Relaxed structures: I4/mcm Ni2B(110) on Fm-3m TiC(100)

3 cells of Ni2B(110) on 5 of TiC(100), with [001] along [001]; the film is strained by +3.6% and +3.1% in the plane and −2.0% along its normal. The learned potential PET-MAD placed the film on the substrate, for up to three pairs of terminations. DFT then relaxed up to 6 Å on each side of the interface, with the rest of the substrate held and the rest of the film rigid, and the same atoms of each slab alone.

The interface (24 B, 30 C, 48 Ni and 30 Ti atoms), relaxed in r2SCAN+rVV10:
132
Lattice="3.0589 3.0589 0 -9.1767 6.1178 0 0 0 38.4" pbc="T T F"
C -3.06 3.059 6.757
C -0.001 3.059 6.757
C 3.058 3.059 6.757
C -6.119 6.118 6.757
C -3.06 6.118 6.757
Ti -1.531 1.53 6.858
Ti 1.528 1.53 6.858
Ti -4.59 4.589 6.858
Ti -1.531 4.589 6.858
Ti -4.59 7.648 6.858
Ti -0.001 0.002 8.947
C -1.531 1.529 8.93
C 1.528 1.529 8.93
Ti -3.06 3.061 8.947
Ti -0.001 3.061 8.947
C -4.59 4.588 8.93
C -1.531 4.588 8.93
Ti -6.119 6.12 8.947
Ti -3.06 6.12 8.947
C -4.59 7.647 8.93
Ti -1.53 1.532 11.091
Ti 1.528 1.532 11.091
C -3.059 3.058 11.084
C 0 3.058 11.084
C 3.059 3.058 11.084
Ti -4.589 4.591 11.091
Ti -1.53 4.591 11.091
C -6.118 6.117 11.084
C -3.059 6.117 11.084
Ti -4.589 7.649 11.091
Ti 0.002 0.004 13.233
Ti -3.057 3.063 13.232
Ti 0.007 3.069 13.24
Ti -6.122 6.112 13.243
Ti -3.067 6.115 13.243
C -1.519 1.542 13.265
C 1.53 1.536 13.26
C -4.596 4.585 13.254
C -1.525 4.59 13.26
C -4.593 7.642 13.253
C 0.002 0.013 15.392
Ti 1.534 1.548 15.367
Ti -1.499 1.561 15.374
C -3.049 3.063 15.392
C 0.032 3.093 15.438
Ti -4.617 4.576 15.382
Ti -1.515 4.594 15.368
C -6.146 6.105 15.408
C -3.074 6.092 15.409
Ti -4.603 7.62 15.381
Ti -3.067 3.097 17.424
Ti -9.137 6.112 17.425
Ti 0.095 3.155 17.534
Ti -6.182 6.07 17.489
Ti -3.111 6.057 17.491
C -4.644 4.55 17.596
C -4.627 7.594 17.591
C 1.524 1.541 17.729
C -1.521 4.587 17.731
C -1.435 1.629 17.783
Ni 0.026 1.371 19.41
Ni -1.696 3.113 19.409
Ni -5.358 4.468 19.431
Ni -4.728 6.901 19.429
Ni -1.05 5.431 19.497
Ni -6.834 8.138 19.496
Ni 0.742 3.822 20.426
Ni -3.235 4.953 20.495
Ni -7.308 5.962 20.5
B -0.241 0.27 21.078
B 1.195 1.802 21.119
B -2.805 2.844 21.076
B -1.277 4.279 21.118
B -5.243 5.558 21.085
B -3.634 7.016 21.084
Ni -0.78 2.302 21.623
Ni -4.76 3.405 21.619
Ni -5.793 7.491 21.617
Ni 1.645 3.012 22.764
Ni -2.431 4.035 22.785
Ni -0.068 4.729 22.764
Ni -6.454 5.099 22.777
Ni -4.099 5.804 22.775
Ni -8.224 6.767 22.786
Ni -0.722 2.36 23.949
Ni -4.802 3.381 23.95
Ni -5.82 7.457 23.949
B -0.211 0.321 24.473
B 1.319 1.85 24.472
B -2.76 2.87 24.472
B -1.23 4.4 24.473
B -5.309 5.42 24.473
B -3.78 6.948 24.472
Ni 0.807 3.888 25.003
Ni -3.271 4.908 25.003
Ni -7.35 5.928 25.003
Ni 0.149 1.493 26.178
Ni -1.59 3.227 26.178
Ni -5.669 4.247 26.178
Ni -0.871 5.571 26.178
Ni -4.949 6.591 26.178
Ni -6.688 8.325 26.178
Ni 0.808 3.889 27.352
Ni -3.271 4.909 27.352
Ni -7.349 5.928 27.352
B -0.248 0.305 27.874
B 1.331 1.885 27.874
B -2.747 2.904 27.874
B -1.267 4.383 27.874
B -5.346 5.403 27.874
B -3.767 6.983 27.874
Ni -0.725 2.363 28.434
Ni -4.803 3.382 28.434
Ni -5.823 7.461 28.434
Ni -0.07 4.764 29.515
Ni -4.149 5.783 29.515
Ni -8.227 6.803 29.515
Ni 1.667 3.027 29.594
Ni -2.411 4.046 29.594
Ni -6.49 5.066 29.594
Ni -0.868 2.476 30.858
Ni -4.947 3.496 30.858
Ni -5.966 7.574 30.858
B -0.18 0.496 31.241
B 1.116 1.819 31.24
B -2.963 2.839 31.24
B -1.199 4.574 31.241
B -5.278 5.594 31.241
B -3.982 6.917 31.24
Ni 0.784 3.884 31.678
Ni -3.295 4.904 31.678
Ni -7.373 5.924 31.678

The strained slab of I4/mcm Ni2B(110) alone (24 B and 48 Ni atoms), relaxed in r2SCAN+rVV10:
72
Lattice="3.0589 3.0589 0 -9.1767 6.1178 0 0 0 25.6" pbc="T T F"
Ni 0.157 1.504 6.73
Ni -1.582 3.238 6.729
Ni -5.661 4.258 6.729
Ni -0.862 5.582 6.73
Ni -4.941 6.602 6.73
Ni -6.68 8.336 6.729
Ni 0.817 3.901 7.623
Ni -3.261 4.92 7.623
Ni -7.34 5.94 7.623
B -0.203 0.332 8.291
B 1.327 1.862 8.29
B -2.752 2.882 8.29
B -1.223 4.411 8.291
B -5.301 5.43 8.291
B -3.771 6.96 8.29
Ni -0.713 2.372 8.853
Ni -4.791 3.391 8.853
Ni -5.811 7.47 8.853
Ni 1.673 3.044 9.967
Ni -2.406 4.064 9.967
Ni -0.039 4.758 9.967
Ni -6.484 5.084 9.967
Ni -4.118 5.777 9.967
Ni -8.196 6.797 9.967
Ni -0.714 2.372 11.167
Ni -4.793 3.392 11.167
Ni -5.812 7.47 11.167
B -0.203 0.333 11.673
B 1.327 1.862 11.672
B -2.752 2.881 11.672
B -1.222 4.412 11.673
B -5.301 5.431 11.673
B -3.772 6.96 11.672
Ni 0.815 3.9 12.203
Ni -3.263 4.92 12.203
Ni -7.342 5.94 12.203
Ni 0.157 1.505 13.378
Ni -1.582 3.239 13.378
Ni -5.661 4.258 13.378
Ni -0.863 5.583 13.378
Ni -4.941 6.603 13.378
Ni -6.68 8.337 13.378
Ni 0.816 3.901 14.552
Ni -3.263 4.921 14.552
Ni -7.341 5.94 14.552
B -0.24 0.316 15.074
B 1.339 1.897 15.074
B -2.739 2.916 15.074
B -1.259 4.395 15.074
B -5.338 5.415 15.074
B -3.759 6.995 15.074
Ni -0.717 2.374 15.634
Ni -4.795 3.394 15.634
Ni -5.815 7.473 15.634
Ni -0.062 4.776 16.715
Ni -4.141 5.795 16.715
Ni -8.219 6.815 16.715
Ni 1.675 3.039 16.794
Ni -2.403 4.058 16.794
Ni -6.482 5.078 16.794
Ni -0.86 2.488 18.058
Ni -4.939 3.507 18.058
Ni -5.958 7.586 18.058
B -0.172 0.507 18.441
B 1.124 1.831 18.44
B -2.955 2.85 18.44
B -1.191 4.586 18.441
B -5.27 5.606 18.441
B -3.974 6.929 18.44
Ni 0.792 3.896 18.878
Ni -3.287 4.916 18.878
Ni -7.365 5.935 18.878

The interface (24 B, 30 C, 48 Ni and 30 Ti atoms), relaxed in r2SCAN+rVV10:
132
Lattice="3.0589 3.0589 0 -9.1767 6.1178 0 0 0 38.4" pbc="T T F"
C -3.06 3.059 6.834
C -0.001 3.059 6.834
C 3.058 3.059 6.834
C -6.119 6.118 6.834
C -3.06 6.118 6.834
Ti -1.531 1.53 6.935
Ti 1.528 1.53 6.935
Ti -4.59 4.589 6.935
Ti -1.531 4.589 6.935
Ti -4.59 7.648 6.935
Ti -0.001 0.002 9.024
C -1.531 1.529 9.008
C 1.528 1.529 9.008
Ti -3.06 3.061 9.024
Ti -0.001 3.061 9.024
C -4.59 4.588 9.008
C -1.531 4.588 9.008
Ti -6.119 6.12 9.024
Ti -3.06 6.12 9.024
C -4.59 7.647 9.008
Ti -1.53 1.532 11.169
Ti 1.528 1.532 11.169
C -3.059 3.058 11.161
C 0 3.058 11.161
C 3.059 3.058 11.161
Ti -4.589 4.591 11.169
Ti -1.53 4.591 11.169
C -6.118 6.117 11.161
C -3.059 6.117 11.161
Ti -4.589 7.649 11.169
C -1.528 1.531 13.322
Ti -3.055 3.067 13.31
Ti 0.002 3.06 13.313
C -1.526 4.602 13.32
Ti -6.123 6.114 13.318
Ti -3.056 6.124 13.318
C -7.649 7.635 13.319
Ti -6.121 9.17 13.314
C -4.586 4.596 13.356
C -4.592 7.642 13.359
Ti -1.527 1.529 15.439
Ti -1.496 4.61 15.444
Ti 1.503 1.511 15.452
C -3.039 3.089 15.47
C 0.004 3.062 15.46
Ti -4.58 4.609 15.459
C -6.126 6.094 15.535
C -3.051 6.139 15.537
Ti -4.601 7.626 15.461
C -6.135 9.15 15.482
Ti -2.959 3.093 17.522
C -1.516 1.548 17.64
C 1.461 1.501 17.56
Ti 2.967 3.031 17.555
Ti 0.002 3.056 17.552
C -1.454 4.6 17.582
Ti -6.274 6.117 17.606
Ti -2.901 6.1 17.608
C -4.505 4.609 17.953
C -4.693 7.617 17.977
B -1.772 1.472 19.191
Ni 1.078 1.327 19.399
B -4.335 3.904 19.432
Ni -0.865 4.804 19.404
Ni -4.591 6.098 19.37
B -7.884 5.276 19.467
B 0.385 3.207 19.986
B -2.594 5.586 20.055
B -6.536 6.453 20.064
Ni -2.498 3.457 20.236
Ni 2.386 3.032 20.269
Ni -6.091 4.528 20.364
Ni -0.286 2.087 21.449
Ni -5.387 7.207 21.452
Ni -4.475 2.992 21.573
Ni 0.411 4.4 21.58
Ni -3.773 5.355 21.604
Ni -7.717 6.466 21.627
Ni 2.081 2.742 22.646
Ni -2.006 3.709 22.624
Ni -6.108 4.757 22.71
B -1.456 1.729 23.216
B 0.007 3.196 23.201
B -2.549 5.753 23.239
B -6.541 6.846 23.224
B -5.097 8.304 23.238
B -4.065 4.203 23.251
Ni 0.533 1.211 23.759
Ni -0.484 5.259 23.762
Ni -4.582 6.292 23.765
Ni -1.151 2.875 24.92
Ni 1.189 3.59 24.92
Ni -5.229 3.895 24.92
Ni -2.89 4.609 24.92
Ni -6.969 5.629 24.92
Ni -6.249 7.974 24.92
Ni 0.527 1.193 26.094
Ni -0.492 5.272 26.094
Ni -4.571 6.291 26.094
B -1.511 1.703 26.625
B 0.019 3.233 26.626
B -4.06 4.253 26.626
B -2.53 5.782 26.625
B -6.609 6.801 26.625
B -5.079 8.331 26.626
Ni 2.057 2.722 27.156
Ni -2.022 3.742 27.156
Ni -6.1 4.761 27.156
Ni -0.333 2.058 28.332
Ni -4.412 3.078 28.332
Ni 0.374 4.411 28.33
Ni -3.705 5.431 28.33
Ni -7.783 6.451 28.33
Ni -5.431 7.157 28.332
Ni 2.06 2.725 29.458
Ni -2.019 3.744 29.458
Ni -6.097 4.764 29.458
B -1.512 1.706 30.03
B 0.021 3.235 30.03
B -4.058 4.254 30.03
B -2.531 5.784 30.03
B -6.61 6.804 30.03
B -5.077 8.333 30.03
Ni 0.533 1.193 30.663
Ni -0.487 5.272 30.663
Ni -4.565 6.292 30.663
Ni -1.155 2.881 31.584
Ni 1.199 3.586 31.584
Ni -5.234 3.9 31.584
Ni -2.88 4.605 31.584
Ni -6.958 5.625 31.584
Ni -6.253 7.979 31.584

The strained slab of I4/mcm Ni2B(110) alone (24 B and 48 Ni atoms), relaxed in r2SCAN+rVV10:
72
Lattice="3.0589 3.0589 0 -9.1767 6.1178 0 0 0 25.6" pbc="T T F"
Ni 0.568 1.164 6.725
Ni -0.451 5.241 6.725
Ni -4.53 6.261 6.725
B -1.499 1.959 7.187
B -0.226 3.228 7.184
B -4.305 4.248 7.184
B -2.519 6.038 7.187
B -6.598 7.057 7.187
B -5.324 8.326 7.184
Ni 1.863 2.928 7.52
Ni -2.217 3.949 7.519
Ni -6.295 4.968 7.519
Ni 0.357 4.427 8.825
Ni -3.721 5.447 8.825
Ni -7.8 6.466 8.825
Ni -0.341 2.07 8.873
Ni -4.419 3.09 8.872
Ni -5.439 7.168 8.872
Ni 2.058 2.728 9.944
Ni -2.021 3.748 9.944
Ni -6.099 4.768 9.944
B -1.543 1.703 10.524
B 0.025 3.271 10.526
B -4.054 4.291 10.525
B -2.563 5.782 10.524
B -6.642 6.801 10.524
B -5.074 8.369 10.525
Ni 0.515 1.212 11.056
Ni -0.504 5.291 11.056
Ni -4.583 6.31 11.056
Ni -1.153 2.884 12.215
Ni 1.187 3.599 12.216
Ni -5.231 3.904 12.215
Ni -2.892 4.618 12.216
Ni -6.971 5.638 12.216
Ni -6.251 7.983 12.215
Ni 0.525 1.202 13.39
Ni -0.494 5.281 13.39
Ni -4.573 6.3 13.39
B -1.513 1.712 13.92
B 0.017 3.242 13.922
B -4.062 4.262 13.922
B -2.532 5.791 13.92
B -6.611 6.81 13.92
B -5.081 8.34 13.922
Ni 2.055 2.731 14.452
Ni -2.024 3.751 14.452
Ni -6.102 4.77 14.452
Ni -0.335 2.067 15.628
Ni -4.414 3.087 15.628
Ni 0.372 4.42 15.626
Ni -3.707 5.44 15.626
Ni -7.785 6.46 15.626
Ni -5.433 7.166 15.628
Ni 2.058 2.734 16.753
Ni -2.021 3.753 16.753
Ni -6.099 4.773 16.753
B -1.514 1.715 17.326
B 0.019 3.244 17.326
B -4.059 4.263 17.326
B -2.533 5.793 17.326
B -6.612 6.813 17.326
B -5.079 8.342 17.326
Ni 0.531 1.202 17.959
Ni -0.489 5.281 17.959
Ni -4.567 6.301 17.959
Ni -1.157 2.89 18.88
Ni 1.197 3.595 18.88
Ni -5.235 3.909 18.88
Ni -2.882 4.614 18.88
Ni -6.96 5.634 18.88
Ni -6.255 7.988 18.88
